Relaxed structures from a DFT study of the step HfCl4 → HfCl3* + Cl* on bare β-Si3N4(0001)

They can include metastable forms, forms that only their symmetry keeps from distorting, and reference structures, such as a clean host or a free molecule. Many lattices were held, and may come from another functional. Learned potentials proposed many of the starting structures, and made any amorphous part.

A slab (4 Cl, 18 H, 1 Hf, 60 N and 45 Si atoms), relaxed in r2SCAN+rVV10 with the first 60 atoms held:
128
Lattice="13.1581 0 0 -6.5791 11.3953 0 0 0 19" pbc="T T F"
H 10.907 0.976 4.75
H 6.859 1.361 4.75
H 1.971 1.461 4.75
H 4.328 4.775 4.75
H 0.28 5.159 4.75
H 8.55 5.26 4.75
H -2.251 8.573 4.75
H 6.859 8.958 4.75
H 1.971 9.058 4.75
H 4.546 1.866 5.11
H -0.657 2.727 5.11
H 9.268 3.005 5.109
H -2.033 5.664 5.11
H 5.922 6.525 5.11
H 2.69 6.803 5.109
H 4.546 9.463 5.11
H -0.657 10.323 5.11
H -3.89 10.602 5.109
N 8.772 0 5.947
Si 10.487 0.212 5.947
Si 7.731 1.378 5.947
Si 1.52 2.207 5.947
N -0.203 2.392 5.947
N 4.609 2.426 5.947
N 8.752 2.779 5.947
N 2.193 3.798 5.947
Si 3.908 4.011 5.947
Si 1.152 5.177 5.947
Si 8.099 6.006 5.947
N -1.97 6.225 5.947
N 6.376 6.19 5.947
N 2.173 6.577 5.947
N -4.386 7.597 5.947
Si -2.672 7.809 5.947
Si 7.731 8.975 5.947
Si 1.52 9.804 5.947
N -0.203 9.989 5.947
N 4.609 10.023 5.947
N -4.406 10.375 5.947
N 4.386 0 7.399
N 10.985 1.02 7.399
N 1.97 1.372 7.399
N 6.782 1.406 7.399
Si 5.059 1.591 7.399
Si -1.152 2.42 7.399
Si 9.251 3.586 7.399
N -2.193 3.798 7.399
N 4.406 4.818 7.399
N 0.203 5.205 7.399
N 8.549 5.171 7.399
Si -1.52 5.39 7.399
Si 5.427 6.218 7.399
Si 2.672 7.384 7.399
N 4.386 7.597 7.399
N -2.173 8.617 7.399
N 1.97 8.969 7.399
N 6.782 9.003 7.399
Si 5.059 9.188 7.399
Si -1.152 10.017 7.399
Si -3.908 11.183 7.399
Si 10.458 0.208 8.83
Si 7.729 1.396 8.822
Si 1.529 2.222 8.833
Si 3.942 3.993 8.825
Si 1.185 5.207 8.811
Si 8.074 5.989 8.822
N 8.776 7.572 8.85
Si -2.661 7.778 8.817
Si 7.741 8.958 8.829
N 2.17 11.392 8.847
N -0.207 2.348 8.857
N 4.633 2.41 8.859
N 8.743 2.811 8.858
N 2.215 3.814 8.862
N -1.922 6.207 8.87
N 6.351 6.158 8.861
N 2.173 6.622 8.863
Si 1.481 9.791 8.876
N -0.245 9.957 8.867
N 4.653 10.042 8.854
N -4.446 10.398 8.853
N 10.81 1.099 10.275
N 6.746 1.332 10.266
N 2.12 1.467 10.275
Si -1.159 2.354 10.328
N 4.365 4.862 10.288
N 0.238 5.073 10.272
N 8.654 5.203 10.276
N -2.3 8.652 10.274
N 6.803 8.81 10.278
N 2.019 9.038 10.346
Si 5.108 9.209 10.322
Si -3.95 11.201 10.326
Si 5.022 1.567 10.386
Si 9.271 3.557 10.39
N -2.144 3.765 10.422
Si -1.479 5.366 10.385
Si 5.439 6.249 10.392
Si 2.671 7.441 10.384
N 4.398 7.649 10.404
Si -1.156 9.996 10.404
N -2.246 11.36 10.408
Si 7.892 1.419 11.503
Si 3.863 3.833 11.531
Si 1.376 5.27 11.5
Si 8 6.124 11.527
Si -2.618 7.572 11.525
N -0.1 1.901 11.648
N 4.963 10.36 11.629
N -4.877 10.517 11.648
Si 10.358 0.203 11.686
Si 1.566 2.242 11.705
N 2.25 6.568 11.747
Si 7.779 8.894 11.696
N 4.568 2.414 11.775
N 8.717 2.777 11.766
N -1.846 6.196 11.793
N 6.417 6.22 11.768
Si 1.341 9.755 11.821
N -0.286 9.863 11.791
N 2.105 11.371 11.886
N 2.176 3.833 11.965
N -4.287 7.569 11.963
Hf 6.546 11.379 12.499
Cl 2.154 8.965 13.537
Cl 10.974 0.983 13.631
Cl 1.96 1.353 13.631
Cl 6.781 8.98 13.61

A slab (4 Cl, 18 H, 1 Hf, 60 N and 45 Si atoms), relaxed in rev-vdW-DF2 with the first 60 atoms held:
128
Lattice="13.1581 0 0 -6.5791 11.3953 0 0 0 19" pbc="T T F"
H 10.907 0.976 4.75
H 6.859 1.361 4.75
H 1.971 1.461 4.75
H 4.328 4.775 4.75
H 0.28 5.159 4.75
H 8.55 5.26 4.75
H -2.251 8.573 4.75
H 6.859 8.958 4.75
H 1.971 9.058 4.75
H 4.546 1.866 5.11
H -0.657 2.727 5.11
H 9.268 3.005 5.109
H -2.033 5.664 5.11
H 5.922 6.525 5.11
H 2.69 6.803 5.109
H 4.546 9.463 5.11
H -0.657 10.323 5.11
H -3.89 10.602 5.109
N 8.772 0 5.947
Si 10.487 0.212 5.947
Si 7.731 1.378 5.947
Si 1.52 2.207 5.947
N -0.203 2.392 5.947
N 4.609 2.426 5.947
N 8.752 2.779 5.947
N 2.193 3.798 5.947
Si 3.908 4.011 5.947
Si 1.152 5.177 5.947
Si 8.099 6.006 5.947
N -1.97 6.225 5.947
N 6.376 6.19 5.947
N 2.173 6.577 5.947
N -4.386 7.597 5.947
Si -2.672 7.809 5.947
Si 7.731 8.975 5.947
Si 1.52 9.804 5.947
N -0.203 9.989 5.947
N 4.609 10.023 5.947
N -4.406 10.375 5.947
N 4.386 0 7.399
N 10.985 1.02 7.399
N 1.97 1.372 7.399
N 6.782 1.406 7.399
Si 5.059 1.591 7.399
Si -1.152 2.42 7.399
Si 9.251 3.586 7.399
N -2.193 3.798 7.399
N 4.406 4.818 7.399
N 0.203 5.205 7.399
N 8.549 5.171 7.399
Si -1.52 5.39 7.399
Si 5.427 6.218 7.399
Si 2.672 7.384 7.399
N 4.386 7.597 7.399
N -2.173 8.617 7.399
N 1.97 8.969 7.399
N 6.782 9.003 7.399
Si 5.059 9.188 7.399
Si -1.152 10.017 7.399
Si -3.908 11.183 7.399
Si 10.458 0.216 8.846
Si 7.721 1.395 8.839
Si 1.534 2.218 8.85
Si 3.946 4.001 8.843
Si 1.181 5.206 8.827
Si 8.078 5.983 8.839
Si -2.662 7.781 8.831
Si 7.734 8.956 8.845
N -0.206 2.342 8.871
N 4.633 2.411 8.871
N 8.741 2.812 8.872
N 2.217 3.815 8.88
N -1.921 6.207 8.884
N 6.352 6.156 8.874
N 2.173 6.625 8.878
N 8.774 7.571 8.864
Si 1.485 9.786 8.892
N -0.245 9.957 8.882
N 4.656 10.046 8.867
N -4.451 10.4 8.866
N 2.167 11.392 8.865
N 10.799 1.108 10.301
N 6.735 1.331 10.291
N 2.131 1.469 10.3
N 4.372 4.869 10.314
N 0.235 5.069 10.293
N 8.666 5.199 10.299
N -2.308 8.659 10.292
N 6.8 8.801 10.303
Si 5.103 9.222 10.35
Si 5.005 1.575 10.41
Si -1.146 2.351 10.356
Si 9.274 3.545 10.414
Si -1.484 5.372 10.409
Si 5.454 6.259 10.416
Si 2.671 7.435 10.408
N 4.4 7.653 10.429
N 2.019 9.039 10.377
Si -1.153 9.995 10.427
Si -3.959 11.19 10.353
N -2.249 11.359 10.436
N -2.141 3.763 10.451
Si 7.87 1.42 11.552
Si 3.862 3.858 11.584
Si 1.352 5.279 11.553
Si 8.026 6.114 11.577
Si -2.583 7.597 11.584
Si 10.349 0.218 11.727
N -0.095 1.884 11.692
Si 1.583 2.232 11.749
Si 7.768 8.881 11.739
N 4.966 10.37 11.674
N -4.895 10.521 11.691
N 4.546 2.411 11.822
N 8.725 2.774 11.815
N -1.829 6.193 11.843
N 6.43 6.243 11.812
N 2.266 6.567 11.794
N -0.309 9.826 11.842
Si 1.334 9.736 11.871
N 2.088 11.364 11.936
N 2.167 3.839 12.022
N -4.267 7.573 12.018
Hf 6.543 11.377 12.578
Cl 2.154 8.946 13.599
Cl 10.956 1 13.692
Cl 1.977 1.35 13.698
Cl 6.767 8.96 13.671

A slab (4 Cl, 18 H, 1 Hf, 60 N and 45 Si atoms), relaxed in PBEsol with the first 60 atoms held:
128
Lattice="13.1581 0 0 -6.5791 11.3953 0 0 0 19" pbc="T T F"
H 10.907 0.976 4.75
H 6.859 1.361 4.75
H 1.971 1.461 4.75
H 4.328 4.775 4.75
H 0.28 5.159 4.75
H 8.55 5.26 4.75
H -2.251 8.573 4.75
H 6.859 8.958 4.75
H 1.971 9.058 4.75
H 4.546 1.866 5.11
H -0.657 2.727 5.11
H 9.268 3.005 5.109
H -2.033 5.664 5.11
H 5.922 6.525 5.11
H 2.69 6.803 5.109
H 4.546 9.463 5.11
H -0.657 10.323 5.11
H -3.89 10.602 5.109
N 8.772 0 5.947
Si 10.487 0.212 5.947
Si 7.731 1.378 5.947
Si 1.52 2.207 5.947
N -0.203 2.392 5.947
N 4.609 2.426 5.947
N 8.752 2.779 5.947
N 2.193 3.798 5.947
Si 3.908 4.011 5.947
Si 1.152 5.177 5.947
Si 8.099 6.006 5.947
N -1.97 6.225 5.947
N 6.376 6.19 5.947
N 2.173 6.577 5.947
N -4.386 7.597 5.947
Si -2.672 7.809 5.947
Si 7.731 8.975 5.947
Si 1.52 9.804 5.947
N -0.203 9.989 5.947
N 4.609 10.023 5.947
N -4.406 10.375 5.947
N 4.386 0 7.399
N 10.985 1.02 7.399
N 1.97 1.372 7.399
N 6.782 1.406 7.399
Si 5.059 1.591 7.399
Si -1.152 2.42 7.399
Si 9.251 3.586 7.399
N -2.193 3.798 7.399
N 4.406 4.818 7.399
N 0.203 5.205 7.399
N 8.549 5.171 7.399
Si -1.52 5.39 7.399
Si 5.427 6.218 7.399
Si 2.672 7.384 7.399
N 4.386 7.597 7.399
N -2.173 8.617 7.399
N 1.97 8.969 7.399
N 6.782 9.003 7.399
Si 5.059 9.188 7.399
Si -1.152 10.017 7.399
Si -3.908 11.183 7.399
Si 10.456 0.215 8.841
Si 7.721 1.395 8.834
Si 1.535 2.22 8.844
Si 3.947 4.001 8.839
Si 1.181 5.205 8.82
Si 8.078 5.982 8.835
Si -2.664 7.782 8.825
Si 7.735 8.954 8.84
N -0.203 2.345 8.864
N 4.634 2.412 8.866
N 8.74 2.81 8.866
N 2.219 3.816 8.881
N -1.922 6.208 8.878
N 6.353 6.154 8.869
N 2.173 6.623 8.872
N 8.774 7.569 8.866
Si 1.486 9.787 8.886
N -0.243 9.957 8.874
N 4.653 10.047 8.86
N -4.45 10.396 8.858
N 2.167 11.393 8.864
N 10.802 1.11 10.289
N 6.732 1.329 10.282
N 2.135 1.465 10.285
Si -1.145 2.354 10.344
N 4.375 4.873 10.305
N 0.229 5.066 10.281
N 8.668 5.193 10.29
N -2.307 8.666 10.279
N 6.796 8.8 10.29
Si 5.1 9.221 10.337
Si -3.955 11.187 10.34
Si 5.001 1.573 10.4
Si 9.278 3.537 10.406
N -2.14 3.763 10.444
Si -1.489 5.372 10.399
Si 5.456 6.264 10.407
Si 2.672 7.43 10.397
N 4.399 7.652 10.42
N 2.023 9.035 10.363
Si -1.148 9.999 10.416
N -2.249 11.357 10.427
Si 7.889 1.404 11.519
Si 3.847 3.845 11.549
Si 1.367 5.271 11.516
Si 8.025 6.135 11.543
Si -2.598 7.589 11.549
Si 10.357 0.219 11.714
N -0.092 1.88 11.671
Si 1.586 2.225 11.733
Si 7.761 8.884 11.724
N 4.971 10.371 11.654
N -4.898 10.522 11.669
N 4.536 2.407 11.807
N 8.733 2.76 11.8
N -1.836 6.196 11.827
N 6.433 6.253 11.797
N 2.262 6.567 11.781
Si 1.339 9.734 11.849
N -0.3 9.837 11.825
N 2.099 11.354 11.926
N 2.163 3.834 12.011
N -4.27 7.581 12.005
Hf 6.546 11.378 12.54
Cl 2.138 8.933 13.568
Cl 6.773 8.978 13.643
Cl 10.973 0.99 13.66
Cl 1.966 1.341 13.666

A slab (4 Cl, 18 H, 1 Hf, 60 N and 45 Si atoms), relaxed in HSE06-D3(BJ) with the first 60 atoms held:
128
Lattice="13.1581 0 0 -6.5791 11.3953 0 0 0 19" pbc="T T F"
H 10.907 0.976 4.75
H 6.859 1.361 4.75
H 1.971 1.461 4.75
H 4.328 4.775 4.75
H 0.28 5.159 4.75
H 8.55 5.26 4.75
H -2.251 8.573 4.75
H 6.859 8.958 4.75
H 1.971 9.058 4.75
H 4.546 1.866 5.11
H -0.657 2.727 5.11
H 9.268 3.005 5.109
H -2.033 5.664 5.11
H 5.922 6.525 5.11
H 2.69 6.803 5.109
H 4.546 9.463 5.11
H -0.657 10.323 5.11
H -3.89 10.602 5.109
N 8.772 0 5.947
Si 10.487 0.212 5.947
Si 7.731 1.378 5.947
Si 1.52 2.207 5.947
N -0.203 2.392 5.947
N 4.609 2.426 5.947
N 8.752 2.779 5.947
N 2.193 3.798 5.947
Si 3.908 4.011 5.947
Si 1.152 5.177 5.947
Si 8.099 6.006 5.947
N -1.97 6.225 5.947
N 6.376 6.19 5.947
N 2.173 6.577 5.947
N -4.386 7.597 5.947
Si -2.672 7.809 5.947
Si 7.731 8.975 5.947
Si 1.52 9.804 5.947
N -0.203 9.989 5.947
N 4.609 10.023 5.947
N -4.406 10.375 5.947
N 4.386 0 7.399
N 10.985 1.02 7.399
N 1.97 1.372 7.399
N 6.782 1.406 7.399
Si 5.059 1.591 7.399
Si -1.152 2.42 7.399
Si 9.251 3.586 7.399
N -2.193 3.798 7.399
N 4.406 4.818 7.399
N 0.203 5.205 7.399
N 8.549 5.171 7.399
Si -1.52 5.39 7.399
Si 5.427 6.218 7.399
Si 2.672 7.384 7.399
N 4.386 7.597 7.399
N -2.173 8.617 7.399
N 1.97 8.969 7.399
N 6.782 9.003 7.399
Si 5.059 9.188 7.399
Si -1.152 10.017 7.399
Si -3.908 11.183 7.399
Si 10.456 0.208 8.82
Si 7.73 1.394 8.813
Si 1.529 2.224 8.824
N -0.203 2.35 8.847
N 8.742 2.808 8.849
Si 3.941 3.993 8.817
Si 1.185 5.205 8.802
Si 8.074 5.989 8.814
N 8.776 7.571 8.848
Si -2.663 7.778 8.808
Si 7.743 8.956 8.82
N 4.65 10.044 8.843
N -4.445 10.393 8.842
N 2.17 11.393 8.842
N 4.632 2.413 8.85
N 2.215 3.814 8.86
N -1.924 6.209 8.862
N 6.354 6.157 8.853
N 2.171 6.618 8.853
Si 1.483 9.793 8.866
N -0.241 9.957 8.856
N 10.815 1.102 10.255
N 6.745 1.332 10.251
N 2.123 1.461 10.254
Si -1.159 2.359 10.307
N 4.365 4.863 10.273
N 0.234 5.071 10.257
N 8.655 5.199 10.262
N -2.298 8.654 10.259
N 6.798 8.81 10.257
N 2.023 9.035 10.325
Si 5.103 9.205 10.301
Si -3.944 11.198 10.305
Si 5.02 1.565 10.368
Si 9.275 3.553 10.373
N -2.144 3.765 10.401
Si -1.482 5.364 10.367
Si 5.438 6.253 10.374
Si 2.673 7.438 10.364
N 4.397 7.648 10.381
Si -1.151 9.999 10.385
N -2.244 11.359 10.385
Si 7.905 1.413 11.467
Si 3.857 3.823 11.493
Si 1.388 5.266 11.462
Si 7.992 6.135 11.489
Si -2.63 7.561 11.486
N -0.096 1.903 11.617
N 4.962 10.359 11.598
N -4.874 10.514 11.617
Si 10.36 0.201 11.655
Si 1.567 2.242 11.672
N 4.568 2.416 11.749
N 8.717 2.77 11.739
N 6.418 6.217 11.742
N 2.24 6.568 11.72
Si 7.779 8.894 11.664
N -1.847 6.202 11.767
Si 1.345 9.757 11.788
N -0.277 9.869 11.762
N 2.178 3.83 11.935
N -4.292 7.569 11.932
N 2.112 11.369 11.858
Hf 6.547 11.379 12.433
Cl 2.152 8.964 13.499
Cl 10.984 0.984 13.579
Cl 1.96 1.348 13.581
Cl 6.777 8.984 13.559
